Relaxed structures from a DFT study of the gas-phase ligand exchange IrF6 + Si2H6 → IrHF5 + SiH3SiH2F

They can include metastable forms and fragments. Learned potentials proposed many of the starting structures.

The reactants' complex (6 F, 6 H, 1 Ir and 2 Si atoms, quartet), relaxed in ωB97X-D3(BJ):
15
pbc="F F F"
Ir 1.162 -1.414 0.628
F 1.708 -1.956 2.315
F 2.862 -0.941 0.15
F 1.425 -3.173 0.107
F 0.808 0.5 0.995
F -0.604 -1.731 1.031
F 0.541 -0.654 -1.09
Si 0.391 1.296 -0.762
H 1.831 1.454 -1.041
H -0.062 2.494 0.011
H -0.337 1.34 -2.068
Si -2.136 0.723 -0.121
H -2.783 1.924 -0.699
H -2.267 0.664 1.353
H -2.539 -0.525 -0.809
